Relaxed structures from a DFT study of Sc on Rh's site at the 1/2⟨110⟩ 60° dislocation in Rh (Fm-3m)

They can include metastable forms and reference structures, such as a clean host or a free molecule. Learned potentials proposed many of the starting structures, and made any amorphous part.

The defect in the dipole's cell (Rh629Sc), relaxed in PBEsol with the first 426 atoms held:
630
Lattice="40.6923 0 -0.6684 1.2043 26.2167 0.6924 0 0 8.0214" pbc="T T T"
Rh 39.639 9.877 -0.299
Rh 22.783 5.244 -0.15
Rh 38.204 7.618 -0.202
Rh 35.098 9.699 -0.171
Rh 36.579 11.949 -0.233
Rh 33.828 0.95 -0.06
Rh 30.61 3.037 -0.112
Rh 35.337 3.162 -0.056
Rh 27.461 5.187 -0.125
Rh 32.133 5.243 -0.098
Rh 36.815 5.379 -0.078
Rh 24.398 7.395 -0.107
Rh 29.011 7.377 -0.102
Rh 19.806 7.525 -0.113
Rh 33.62 7.463 -0.122
Rh 25.966 9.565 -0.075
Rh 30.534 9.587 -0.102
Rh 21.406 9.667 -0.066
Rh 32.038 11.811 -0.119
Rh 38.6 1.124 0.007
Rh 40.088 3.338 0.003
Rh 2.021 7.829 0.24
Rh 0.868 5.543 0.703
Rh 36.815 22.917 0.705
Rh 38.303 25.131 0.701
Rh 2.701 1.299 0.774
Rh 40.088 20.876 0.786
Rh 41.566 23.092 0.764
Rh 7.524 1.367 0.937
Rh 4.237 3.482 0.891
Rh 40.325 14.306 0.942
Rh 38.699 18.637 0.91
Rh 12.33 1.321 1.006
Rh 9.119 3.534 1.036
Rh 40.47 7.722 1.049
Rh 38.845 12.043 1.031
Rh 37.264 16.377 1.008
Rh 13.991 3.427 1.091
Rh 5.761 5.64 1.101
Rh 37.373 9.78 1.11
Rh 35.793 14.118 1.095
Rh 25.124 5.201 1.198
Rh 29.797 5.202 1.227
Rh 20.435 5.313 1.179
Rh 34.471 5.305 1.249
Rh 15.682 5.508 1.171
Rh 10.679 5.668 1.161
Rh 22.096 7.448 1.227
Rh 26.704 7.371 1.234
Rh 31.317 7.41 1.23
Rh 35.918 7.533 1.186
Rh 17.535 7.624 1.223
Rh 13.092 7.872 1.235
Rh 32.817 9.634 1.207
Rh 34.31 11.87 1.167
Rh 36.211 1.033 1.312
Rh 32.972 3.09 1.255
Rh 37.709 3.246 1.306
Rh 39.172 5.462 1.281
Rh 8.712 7.89 1.279
Rh 23.683 9.601 1.267
Rh 28.251 9.561 1.252
Rh 19.139 9.757 1.275
Rh 14.644 9.988 1.295
Rh 10.167 10.113 1.344
Rh 16.198 12.118 1.341
Rh 4.257 7.856 1.431
Rh 5.706 10.07 1.444
Rh 7.198 12.293 1.428
Rh 11.697 12.292 1.371
Rh 13.247 14.443 1.402
Rh 8.709 14.504 1.432
Rh 14.805 16.59 1.442
Rh 2.382 25.305 1.436
Rh 2.685 12.212 1.54
Rh 4.172 14.444 1.496
Rh 1.112 16.556 1.548
Rh 5.676 16.668 1.478
Rh 10.244 16.691 1.451
Rh 2.59 18.792 1.498
Rh 7.199 18.879 1.478
Rh 11.812 18.861 1.483
Rh 4.077 21.012 1.474
Rh 13.427 21.012 1.526
Rh 8.749 21.069 1.501
Rh 5.6 23.218 1.488
Rh 7.151 25.407 1.544
Rh 1.209 9.975 1.613
Rh 15.054 23.141 1.586
Rh 10.326 23.24 1.551
Rh 11.919 25.398 1.622
Rh 35.906 25.035 1.999
Rh 0.304 1.219 2.051
Rh 1.797 3.434 2.077
Rh 37.731 20.793 2.1
Rh 39.194 23.009 2.075
Rh 40.692 25.222 2.07
Rh 5.11 1.342 2.204
Rh 40.986 18.722 2.196
Rh 9.931 1.367 2.315
Rh 6.673 3.512 2.323
Rh 3.327 5.594 2.303
Rh 41.111 12.137 2.288
Rh 39.531 16.474 2.272
Rh 36.434 18.532 2.334
Rh 14.732 1.227 2.363
Rh 16.392 3.313 2.441
Rh 11.568 3.517 2.406
Rh 39.639 9.877 2.374
Rh 36.579 11.949 2.441
Rh 38.059 14.212 2.351
Rh 22.783 5.244 2.524
Rh 27.461 5.187 2.549
Rh 18.073 5.403 2.511
Rh 13.223 5.612 2.504
Rh 8.193 5.663 2.482
Rh 38.204 7.618 2.472
Rh 35.098 9.699 2.502
Rh 33.828 0.95 2.613
Rh 30.61 3.037 2.562
Rh 35.337 3.162 2.617
Rh 32.133 5.243 2.576
Rh 36.815 5.379 2.596
Rh 24.398 7.395 2.567
Rh 29.011 7.377 2.572
Rh 19.806 7.525 2.561
Rh 33.62 7.463 2.552
Rh 15.296 7.746 2.563
Rh 10.905 7.923 2.589
Rh 25.966 9.565 2.599
Rh 30.534 9.587 2.572
Rh 21.406 9.667 2.608
Rh 16.886 9.868 2.619
Rh 32.038 11.811 2.554
Rh 38.6 1.124 2.681
Rh 40.088 3.338 2.677
Rh 6.492 7.859 2.666
Rh 7.936 10.096 2.723
Rh 12.404 10.082 2.652
Rh 18.446 12.002 2.666
Rh 13.949 12.223 2.691
Rh 9.446 12.31 2.731
Rh 15.511 14.36 2.73
Rh 4.946 12.263 2.812
Rh 6.442 14.485 2.795
Rh 10.978 14.492 2.751
Rh 3.393 16.621 2.843
Rh 7.96 16.694 2.798
Rh 12.528 16.655 2.783
Rh 4.893 18.845 2.82
Rh 14.114 18.809 2.823
Rh 9.506 18.885 2.816
Rh 1.739 20.95 2.801
Rh 6.413 21.054 2.822
Rh 3.238 23.165 2.794
Rh 4.764 25.371 2.82
Rh 2.021 7.829 2.913
Rh 3.464 10.04 2.855
Rh 1.901 14.385 2.884
Rh 11.086 21.055 2.852
Rh 7.963 23.243 2.859
Rh 12.687 23.206 2.908
Rh 9.538 25.418 2.928
Rh 14.3 25.339 2.979
Rh 2.701 1.299 3.447
Rh 0.868 5.543 3.376
Rh 36.815 22.917 3.379
Rh 41.566 23.092 3.438
Rh 38.303 25.131 3.375
Rh 40.088 20.876 3.459
Rh 7.524 1.367 3.611
Rh 4.237 3.482 3.565
Rh 40.325 14.306 3.616
Rh 38.699 18.637 3.584
Rh 12.33 1.321 3.679
Rh 9.119 3.534 3.71
Rh 40.47 7.722 3.722
Rh 38.845 12.043 3.705
Rh 37.264 16.377 3.682
Rh 13.991 3.427 3.765
Rh 15.682 5.508 3.845
Rh 5.761 5.64 3.775
Rh 10.679 5.668 3.835
Rh 37.373 9.78 3.784
Rh 34.31 11.87 3.84
Rh 35.793 14.118 3.769
Rh 32.972 3.09 3.929
Rh 25.124 5.201 3.871
Rh 29.797 5.202 3.901
Rh 20.435 5.313 3.852
Rh 34.471 5.305 3.923
Rh 22.096 7.448 3.901
Rh 26.704 7.371 3.908
Rh 31.317 7.41 3.904
Rh 35.918 7.533 3.86
Rh 17.535 7.624 3.897
Rh 13.092 7.872 3.909
Rh 23.683 9.601 3.941
Rh 28.251 9.561 3.926
Rh 32.817 9.634 3.881
Rh 19.139 9.757 3.949
Rh 36.211 1.033 3.985
Rh 37.709 3.246 3.98
Rh 39.172 5.462 3.955
Rh 8.712 7.89 3.953
Rh 14.644 9.988 3.969
Rh 10.167 10.113 4.018
Rh 16.198 12.118 4.015
Rh 11.697 12.292 4.044
Rh 4.257 7.856 4.105
Rh 5.706 10.07 4.117
Rh 7.198 12.293 4.102
Rh 13.247 14.443 4.076
Rh 8.709 14.504 4.106
Rh 14.805 16.59 4.116
Rh 10.244 16.691 4.125
Rh 4.077 21.012 4.148
Rh 2.382 25.305 4.11
Rh 2.685 12.212 4.213
Rh 4.172 14.444 4.17
Rh 1.112 16.556 4.222
Rh 5.676 16.668 4.152
Rh 2.59 18.792 4.172
Rh 7.199 18.879 4.152
Rh 11.812 18.861 4.156
Rh 13.427 21.012 4.2
Rh 8.749 21.069 4.175
Rh 5.6 23.218 4.161
Rh 10.326 23.24 4.225
Rh 7.151 25.407 4.217
Rh 1.209 9.975 4.286
Rh 15.054 23.141 4.26
Rh 11.919 25.398 4.295
Rh 0.304 1.219 4.725
Rh 39.194 23.009 4.749
Rh 35.906 25.035 4.672
Rh 40.692 25.222 4.744
Rh 1.797 3.434 4.751
Rh 37.731 20.793 4.774
Rh 5.11 1.342 4.877
Rh 39.531 16.474 4.946
Rh 40.986 18.722 4.87
Rh 14.732 1.227 5.036
Rh 9.931 1.367 4.989
Rh 6.672 3.512 4.996
Rh 3.327 5.594 4.977
Rh 39.639 9.877 5.048
Rh 41.111 12.137 4.962
Rh 38.059 14.212 5.025
Rh 36.434 18.532 5.008
Rh 16.392 3.313 5.115
Rh 11.568 3.517 5.079
Rh 38.204 7.618 5.146
Rh 36.579 11.949 5.114
Rh 30.61 3.037 5.236
Rh 22.783 5.244 5.198
Rh 27.461 5.187 5.223
Rh 32.133 5.243 5.25
Rh 18.073 5.403 5.184
Rh 13.223 5.612 5.177
Rh 8.193 5.663 5.156
Rh 24.398 7.395 5.241
Rh 29.011 7.377 5.246
Rh 19.806 7.525 5.234
Rh 33.62 7.463 5.226
Rh 15.296 7.746 5.237
Rh 30.534 9.587 5.246
Rh 35.098 9.699 5.176
Rh 32.038 11.811 5.228
Rh 33.828 0.95 5.287
Rh 35.337 3.162 5.291
Rh 40.088 3.338 5.35
Rh 36.815 5.379 5.27
Rh 6.492 7.859 5.34
Rh 10.905 7.923 5.263
Rh 25.966 9.565 5.272
Rh 21.406 9.667 5.282
Rh 16.886 9.868 5.293
Rh 12.404 10.082 5.325
Rh 18.446 12.002 5.34
Rh 38.6 1.124 5.354
Rh 7.936 10.096 5.397
Rh 13.949 12.223 5.365
Rh 9.446 12.31 5.404
Rh 15.511 14.36 5.403
Rh 10.978 14.492 5.425
Rh 3.464 10.04 5.529
Rh 4.946 12.263 5.486
Rh 6.442 14.485 5.469
Rh 3.393 16.621 5.517
Rh 7.96 16.694 5.472
Rh 12.528 16.655 5.456
Rh 4.893 18.845 5.494
Rh 14.114 18.809 5.497
Rh 9.506 18.885 5.49
Rh 1.739 20.95 5.475
Rh 6.413 21.054 5.496
Rh 11.086 21.055 5.526
Rh 3.238 23.165 5.468
Rh 7.963 23.243 5.533
Rh 4.764 25.371 5.494
Rh 2.021 7.829 5.587
Rh 1.901 14.385 5.557
Rh 12.687 23.206 5.582
Rh 9.538 25.418 5.602
Rh 14.3 25.339 5.653
Rh 0.868 5.543 6.05
Rh 38.303 25.131 6.049
Rh 2.701 1.299 6.121
Rh 40.088 20.876 6.133
Rh 36.815 22.917 6.052
Rh 41.566 23.092 6.112
Rh 4.237 3.482 6.239
Rh 7.524 1.367 6.284
Rh 40.325 14.306 6.29
Rh 38.699 18.637 6.258
Rh 12.33 1.321 6.353
Rh 13.991 3.427 6.438
Rh 9.119 3.534 6.383
Rh 5.761 5.64 6.449
Rh 40.47 7.722 6.396
Rh 38.845 12.043 6.378
Rh 35.793 14.118 6.442
Rh 37.264 16.377 6.356
Rh 25.124 5.201 6.545
Rh 20.435 5.313 6.526
Rh 15.682 5.508 6.518
Rh 10.679 5.668 6.509
Rh 35.918 7.533 6.533
Rh 37.373 9.78 6.457
Rh 34.31 11.87 6.514
Rh 32.972 3.09 6.603
Rh 29.797 5.202 6.575
Rh 34.471 5.305 6.596
Rh 39.172 5.462 6.629
Rh 22.096 7.448 6.574
Rh 26.704 7.371 6.581
Rh 31.317 7.41 6.577
Rh 17.535 7.624 6.571
Rh 8.712 7.89 6.627
Rh 13.092 7.872 6.583
Rh 23.683 9.601 6.614
Rh 28.251 9.561 6.599
Rh 32.817 9.634 6.554
Rh 19.139 9.757 6.622
Rh 14.644 9.988 6.643
Rh 36.211 1.033 6.659
Rh 37.709 3.246 6.654
Rh 10.167 10.113 6.691
Rh 16.198 12.118 6.689
Rh 11.697 12.292 6.718
Rh 4.257 7.856 6.778
Rh 5.706 10.071 6.791
Rh 7.198 12.293 6.775
Rh 4.172 14.444 6.843
Rh 13.247 14.443 6.75
Rh 8.709 14.504 6.78
Rh 14.805 16.59 6.79
Rh 5.676 16.668 6.826
Rh 10.244 16.691 6.799
Rh 2.59 18.792 6.846
Rh 7.199 18.879 6.826
Rh 11.812 18.861 6.83
Rh 4.077 21.012 6.821
Rh 8.749 21.069 6.848
Rh 5.6 23.218 6.835
Rh 2.382 25.305 6.784
Rh 2.685 12.212 6.887
Rh 1.112 16.556 6.895
Rh 13.427 21.012 6.874
Rh 15.054 23.141 6.934
Rh 10.326 23.24 6.898
Rh 7.151 25.407 6.891
Rh 1.209 9.975 6.96
Rh 11.919 25.398 6.969
Rh 35.906 25.035 7.346
Rh 0.304 1.219 7.398
Rh 1.797 3.434 7.424
Rh 37.731 20.793 7.447
Rh 39.194 23.009 7.422
Rh 40.692 25.222 7.417
Rh 40.986 18.722 7.544
Rh 5.11 1.342 7.551
Rh 41.111 12.137 7.635
Rh 39.531 16.474 7.62
Rh 14.732 1.227 7.71
Rh 9.931 1.367 7.662
Rh 6.672 3.512 7.67
Rh 3.327 5.594 7.651
Rh 38.059 14.212 7.698
Rh 36.434 18.532 7.681
Rh 16.392 3.313 7.788
Rh 11.568 3.517 7.753
Rh 8.193 5.663 7.829
Rh 18.073 5.403 7.858
Rh 13.223 5.612 7.851
Rh 15.296 7.746 7.911
Rh 10.905 7.924 7.936
Rh 6.492 7.859 8.014
Rh 16.886 9.868 7.967
Rh 12.404 10.082 7.999
Rh 18.446 12.002 8.014
Rh 13.949 12.223 8.038
Rh 7.936 10.096 8.07
Rh 9.446 12.31 8.078
Rh 15.511 14.36 8.078
Rh 6.442 14.485 8.143
Rh 10.978 14.492 8.1
Rh 7.96 16.694 8.146
Rh 12.528 16.655 8.131
Rh 1.739 20.95 8.149
Rh 3.238 23.165 8.142
Rh 3.464 10.04 8.202
Rh 4.946 12.263 8.16
Rh 1.901 14.385 8.232
Rh 3.393 16.621 8.191
Rh 4.893 18.845 8.168
Rh 14.114 18.809 8.171
Rh 9.506 18.885 8.164
Rh 6.413 21.054 8.171
Rh 11.086 21.055 8.2
Rh 7.963 23.243 8.207
Rh 4.764 25.371 8.168
Rh 12.687 23.206 8.256
Rh 14.3 25.339 8.327
Rh 9.538 25.418 8.276
Rh 19.521 1.012 -0.282
Rh 29.058 0.848 -0.166
Rh 24.289 0.855 -0.243
Rh 25.885 3.015 -0.174
Rh 21.157 3.117 -0.209
Rh 33.527 14.041 -0.164
Rh 27.504 11.745 -0.057
Rh 29.016 13.96 -0.053
Rh 22.963 11.812 -0.027
Rh 24.514 13.958 0.005
Rh 26.051 16.131 0.031
Rh 23.15 18.403 0.14
Rh 27.506 18.385 0.096
Sc 25.487 20.549 0.205
Rh 30.457 20.614 0.28
Rh 27.116 22.731 0.347
Rh 22.228 22.833 0.283
Rh 23.878 24.937 0.374
Rh 28.718 24.91 0.448
Rh 31.975 22.773 0.492
Rh 33.511 24.957 0.604
Rh 35.346 20.712 0.673
Rh 17.128 1.12 1.041
Rh 26.669 0.837 1.125
Rh 21.907 0.922 1.071
Rh 23.524 3.05 1.143
Rh 18.781 3.208 1.115
Rh 34.191 18.426 1.134
Rh 31.448 0.887 1.23
Rh 28.248 3.013 1.191
Rh 31.267 13.991 1.237
Rh 32.749 16.213 1.192
Rh 25.233 11.759 1.297
Rh 29.77 11.769 1.254
Rh 20.699 11.895 1.319
Rh 26.769 13.931 1.314
Rh 28.275 16.158 1.327
Rh 22.26 14.03 1.358
Rh 17.765 14.256 1.384
Rh 23.805 16.157 1.395
Rh 19.329 16.393 1.43
Rh 29.723 18.393 1.383
Rh 25.315 18.266 1.478
Rh 20.929 18.522 1.486
Rh 16.406 18.731 1.489
Rh 18.122 20.855 1.538
Rh 22.897 20.646 1.559
Rh 28.057 20.594 1.582
Rh 19.812 22.949 1.607
Rh 24.616 22.746 1.66
Rh 29.542 22.744 1.737
Rh 26.276 24.884 1.737
Rh 21.475 25.034 1.689
Rh 16.684 25.249 1.659
Rh 32.897 20.662 1.757
Rh 31.106 24.915 1.853
Rh 34.417 22.823 1.974
Rh 24.292 0.859 2.429
Rh 19.518 1.015 2.391
Rh 35.003 16.279 2.436
Rh 29.057 0.847 2.509
Rh 25.886 3.016 2.5
Rh 21.157 3.115 2.466
Rh 33.527 14.041 2.509
Rh 27.504 11.745 2.618
Rh 22.962 11.81 2.647
Rh 29.016 13.96 2.621
Rh 30.508 16.183 2.604
Rh 31.959 18.394 2.612
Rh 24.513 13.951 2.678
Rh 20.013 14.141 2.709
Rh 26.055 16.095 2.71
Rh 21.571 16.273 2.754
Rh 17.073 16.499 2.775
Rh 23.133 18.389 2.81
Rh 27.499 18.372 2.766
Rh 18.679 18.633 2.825
Rh 25.526 20.56 2.868
Rh 20.478 20.755 2.891
Rh 15.769 20.943 2.872
Rh 17.423 23.054 2.935
Rh 30.485 20.617 2.962
Rh 27.072 22.702 3.004
Rh 22.208 22.833 2.963
Rh 19.075 25.145 3.008
Rh 28.683 24.883 3.118
Rh 23.866 24.952 3.06
Rh 31.984 22.779 3.166
Rh 35.344 20.712 3.348
Rh 33.512 24.959 3.278
Rh 21.91 0.915 3.746
Rh 17.127 1.12 3.715
Rh 26.671 0.834 3.798
Rh 23.523 3.052 3.816
Rh 18.779 3.207 3.789
Rh 34.193 18.425 3.808
Rh 31.446 0.886 3.904
Rh 28.247 3.012 3.865
Rh 29.77 11.77 3.928
Rh 31.268 13.991 3.91
Rh 32.749 16.212 3.866
Rh 25.233 11.758 3.972
Rh 20.699 11.896 3.994
Rh 26.769 13.936 3.992
Rh 22.26 14.033 4.032
Rh 28.282 16.163 3.999
Rh 17.766 14.256 4.057
Rh 23.81 16.165 4.07
Rh 19.329 16.391 4.104
Rh 25.317 18.304 4.13
Rh 29.725 18.396 4.054
Rh 20.924 18.518 4.159
Rh 16.406 18.731 4.162
Rh 22.964 20.646 4.221
Rh 28.03 20.592 4.241
Rh 18.123 20.856 4.214
Rh 24.636 22.724 4.321
Rh 19.807 22.954 4.282
Rh 16.684 25.25 4.332
Rh 32.892 20.663 4.43
Rh 29.541 22.739 4.41
Rh 26.275 24.881 4.412
Rh 21.465 25.038 4.361
Rh 31.101 24.913 4.525
Rh 34.419 22.824 4.647
Rh 24.293 0.859 5.105
Rh 19.518 1.014 5.068
Rh 21.156 3.116 5.136
Rh 35.003 16.279 5.11
Rh 29.057 0.847 5.181
Rh 25.885 3.016 5.174
Rh 33.527 14.041 5.184
Rh 27.503 11.746 5.29
Rh 22.963 11.811 5.32
Rh 29.017 13.96 5.295
Rh 30.508 16.182 5.278
Rh 31.961 18.391 5.286
Rh 24.512 13.953 5.353
Rh 20.013 14.141 5.383
Rh 26.056 16.105 5.367
Rh 21.57 16.272 5.428
Rh 17.074 16.499 5.449
Rh 27.499 18.375 5.449
Rh 23.13 18.389 5.49
Rh 18.679 18.633 5.5
Rh 20.478 20.754 5.543
Rh 15.769 20.942 5.544
Rh 25.53 20.557 5.571
Rh 30.488 20.614 5.625
Rh 22.211 22.835 5.627
Rh 17.423 23.054 5.609
Rh 27.069 22.704 5.701
Rh 23.862 24.957 5.71
Rh 19.075 25.145 5.684
Rh 31.985 22.779 5.841
Rh 28.682 24.883 5.793
Rh 35.346 20.712 6.02
Rh 33.513 24.959 5.951
Rh 21.907 0.923 6.422
Rh 17.128 1.12 6.389
Rh 26.668 0.836 6.471
Rh 28.247 3.013 6.539
Rh 23.524 3.05 6.49
Rh 18.78 3.208 6.463
Rh 32.749 16.213 6.541
Rh 34.191 18.426 6.482
Rh 31.449 0.887 6.578
Rh 25.233 11.759 6.646
Rh 29.77 11.769 6.602
Rh 31.267 13.991 6.584
Rh 20.698 11.895 6.667
Rh 26.768 13.932 6.667
Rh 22.259 14.03 6.706
Rh 17.765 14.255 6.731
Rh 23.806 16.158 6.745
Rh 28.275 16.16 6.672
Rh 29.725 18.395 6.725
Rh 19.328 16.393 6.778
Rh 25.313 18.261 6.772
Rh 20.929 18.524 6.835
Rh 16.406 18.731 6.837
Rh 22.888 20.645 6.883
Rh 28.06 20.593 6.902
Rh 18.122 20.856 6.889
Rh 24.62 22.749 6.99
Rh 19.81 22.95 6.956
Rh 21.474 25.034 7.035
Rh 16.684 25.249 7.006
Rh 32.895 20.662 7.104
Rh 29.547 22.746 7.081
Rh 26.275 24.882 7.087
Rh 31.11 24.916 7.197
Rh 34.415 22.823 7.321
Rh 35.004 16.279 7.784
Rh 30.506 16.182 7.952
Rh 31.956 18.397 7.963
Rh 20.013 14.141 8.056
Rh 21.568 16.271 8.101
Rh 17.074 16.5 8.123
Rh 18.682 18.636 8.173
Rh 20.504 20.757 8.228
Rh 15.771 20.943 8.219
Rh 17.426 23.054 8.283
Rh 19.076 25.144 8.357
